Relaxed structures: P63/mmc Hf(0001) on R-3m Ba3V2O8(01-15)

7 cells of Hf(0001) on 1 of Ba3V2O8(01-15), with [1-100] along [2-1-10]; the film is strained by +4.3% and −2.0% in the plane and −0.9% along its normal. The learned potential PET-MAD placed the film on the substrate, for up to three pairs of terminations. DFT then relaxed up to 6 Å on each side of the interface, with the rest of the substrate held and the rest of the film rigid, and the same atoms of each slab alone.

The interface (18 Ba, 35 Hf, 48 O and 12 V atoms), relaxed in r2SCAN+rVV10:
113
Lattice="5.7508 0 0 -2.8754 10.9198 0 0 0 44.8" pbc="T T F"
O 0.005 1.685 7.251
O 1.44 4.971 7.435
O 4.306 4.975 7.434
O 2.87 9.807 7.787
Ba 2.873 2.95 8.322
V -0.002 5.225 8.276
V 0 0.516 8.417
Ba 2.875 7.049 8.352
Ba 0.002 9.553 8.459
O 0.001 6.923 8.698
O 1.432 0.756 9.371
O 4.321 0.764 9.37
O -0.006 4.279 9.706
O 2.874 5.631 10.484
O -1.469 8.738 10.518
O 1.464 8.743 10.523
O 2.873 2.865 11.024
Ba 0 2.405 11.459
Ba -0.003 6.66 11.542
V 2.875 8.971 11.47
Ba 2.877 0.108 11.705
V 2.875 4.448 11.701
O 2.876 10.573 12.079
O 1.476 4.647 12.67
O 4.274 4.647 12.67
O 2.875 7.875 12.761
O 0 9.305 13.643
O 1.476 1.613 13.733
O 4.274 1.613 13.733
O 0 6.591 14.331
V 2.875 1.847 14.702
Ba 2.875 6.184 14.739
Ba 2.875 10.482 14.82
Ba 0 3.862 14.9
V 0 8.198 14.938
O 2.875 3.454 15.308
O -1.399 8.433 15.906
O 1.399 8.433 15.906
O 2.875 0.741 15.997
O 0 2.171 16.879
O -1.399 5.398 16.97
O 1.399 5.398 16.97
O 2.875 10.376 17.567
V 0 5.633 17.938
Ba 0 9.969 17.975
Ba 2.875 3.348 18.056
Ba 2.875 7.647 18.136
V 0 1.064 18.174
O 0 7.24 18.544
O 1.399 1.299 19.142
O 4.352 1.299 19.142
O 0 4.526 19.233
O 2.875 5.956 20.115
O -1.476 9.184 20.206
O 1.476 9.184 20.206
O 2.887 3.245 20.834
V 2.878 9.491 21.13
Ba 0.002 2.862 21.217
Ba -0.008 7.164 21.305
V 2.866 4.864 21.407
Ba 2.884 0.578 21.506
O -0.002 0.207 21.693
O 1.459 5.12 22.346
O 4.249 5.141 22.383
O 2.918 8.48 22.486
O 1.45 2.132 23.561
O 0.097 10.063 23.735
O 4.266 2.129 23.832
O 0.042 7.169 24.063
Ba -2.791 10.887 24.319
Ba 2.942 6.747 24.36
Ba -0.024 4.347 24.491
V 2.77 2.421 24.652
V 0.236 8.724 24.795
O 2.542 4.059 25.329
O 1.371 8.374 26.443
O 4.436 0.516 26.561
O -1.551 6.715 26.701
Hf 2.506 0.699 27.389
Hf 2.331 3.757 27.419
Hf -0.468 2.131 27.618
Hf -0.543 8.373 27.583
Hf 2.333 9.916 27.719
Hf 2.337 6.841 27.752
Hf -0.574 5.284 27.852
Hf 3.458 2.173 30.034
Hf 0.589 0.634 30.059
Hf 0.562 3.699 30.139
Hf 0.482 6.909 30.132
Hf 3.401 8.372 30.129
Hf 0.484 10.011 30.072
Hf 3.333 5.263 30.151
Hf 2.34 0.613 32.601
Hf -0.536 2.173 32.601
Hf 2.34 3.733 32.601
Hf -0.536 5.293 32.601
Hf 2.34 6.853 32.601
Hf -0.536 8.413 32.601
Hf 2.34 9.973 32.601
Hf 0.539 0.611 35.145
Hf 3.414 2.171 35.145
Hf 0.539 3.73 35.145
Hf 3.414 5.29 35.145
Hf 0.539 6.85 35.145
Hf 3.414 8.41 35.145
Hf 0.539 9.97 35.145
Hf 2.395 0.608 37.54
Hf -0.48 2.168 37.54
Hf 2.395 3.728 37.54
Hf -0.48 5.288 37.54
Hf 2.395 6.848 37.54
Hf -0.48 8.408 37.54
Hf 2.395 9.968 37.54

The slab of R-3m Ba3V2O8(01-15) alone (18 Ba, 48 O and 12 V atoms), relaxed in r2SCAN+rVV10:
78
Lattice="5.7508 0 0 -2.8754 10.9198 0 0 0 32" pbc="T T F"
O 0.005 1.685 6.785
O 1.44 4.971 6.97
O 4.306 4.975 6.969
O 2.87 9.807 7.322
V -0.002 5.225 7.811
Ba 2.873 2.95 7.857
Ba 2.875 7.049 7.886
V 0 0.516 7.952
Ba 0.002 9.553 7.993
O 0.001 6.923 8.232
O 1.432 0.756 8.905
O 4.321 0.764 8.905
O -0.006 4.279 9.24
O 2.874 5.631 10.018
O -1.469 8.738 10.052
O 1.464 8.743 10.058
O 2.873 2.865 10.558
Ba 0 2.405 10.994
V 2.875 8.971 11.004
Ba -0.003 6.66 11.077
Ba 2.877 0.108 11.24
V 2.875 4.448 11.236
O 2.876 10.573 11.613
O 1.476 4.647 12.204
O 4.274 4.647 12.204
O 2.875 7.875 12.295
O 0 9.305 13.177
O 1.476 1.613 13.268
O 4.274 1.613 13.268
O 0 6.591 13.866
V 2.875 1.847 14.236
Ba 2.875 6.184 14.274
Ba 0 3.862 14.435
Ba 2.875 10.482 14.354
V 0 8.198 14.472
O 2.875 3.454 14.843
O -1.399 8.433 15.441
O 1.399 8.433 15.441
O 2.875 0.741 15.531
O 0 2.171 16.413
O -1.399 5.398 16.504
O 1.399 5.398 16.504
O 2.875 10.376 17.102
V 0 5.633 17.472
Ba 0 9.969 17.51
Ba 2.875 3.348 17.59
V 0 1.064 17.708
Ba 2.875 7.647 17.671
O 0 7.24 18.079
O 1.399 1.299 18.677
O 4.352 1.299 18.677
O 0 4.526 18.767
O 2.875 5.956 19.649
O -1.476 9.184 19.74
O 1.476 9.184 19.74
O 2.844 3.255 20.328
Ba 0.01 2.808 20.698
V 2.878 9.388 20.709
V 2.883 4.857 20.94
Ba 0.003 7.158 20.857
Ba 2.864 0.501 20.96
O 0.022 0.056 21.377
O 1.488 5.088 21.917
O 4.311 5.069 21.86
O 2.91 8.2 21.922
O 0.208 9.577 22.754
O 4.226 2.197 22.863
O 1.415 2.073 23.28
O -0.067 6.911 23.701
V 2.953 2.412 24.018
Ba 0.008 4.268 23.958
Ba 2.858 6.797 24.058
Ba 2.615 10.879 24.094
V -0.027 8.604 24.152
O 2.967 4.054 24.59
O -1.515 8.928 24.885
O 1.343 8.778 25.114
O 3.335 1.313 25.201

The strained slab of P63/mmc Hf(0001) alone (35 Hf atoms), relaxed in r2SCAN+rVV10:
35
Lattice="5.7508 0 0 -2.8754 10.9198 0 0 0 23.04" pbc="T T F"
Hf 2.447 0.932 6.637
Hf -0.43 2.492 6.637
Hf 2.447 4.052 6.638
Hf -0.43 5.612 6.637
Hf 2.447 7.172 6.637
Hf -0.429 8.732 6.637
Hf 2.446 10.292 6.638
Hf 0.618 0.934 8.983
Hf 3.494 2.493 8.984
Hf 0.618 4.053 8.982
Hf 3.493 5.614 8.984
Hf 0.619 7.173 8.983
Hf -2.257 8.733 8.983
Hf 0.618 10.293 8.983
Hf 2.417 0.938 11.519
Hf -0.459 2.498 11.519
Hf 2.417 4.058 11.519
Hf -0.459 5.618 11.519
Hf 2.417 7.178 11.519
Hf -0.459 8.738 11.519
Hf 2.417 10.298 11.519
Hf 0.616 0.936 14.063
Hf 3.491 2.496 14.063
Hf 0.616 4.056 14.063
Hf 3.491 5.616 14.063
Hf 0.616 7.176 14.063
Hf -2.259 8.736 14.063
Hf 0.616 10.296 14.063
Hf 2.472 0.933 16.459
Hf -0.403 2.493 16.459
Hf 2.472 4.053 16.459
Hf -0.403 5.613 16.459
Hf 2.472 7.173 16.459
Hf -0.403 8.733 16.459
Hf 2.472 10.293 16.459
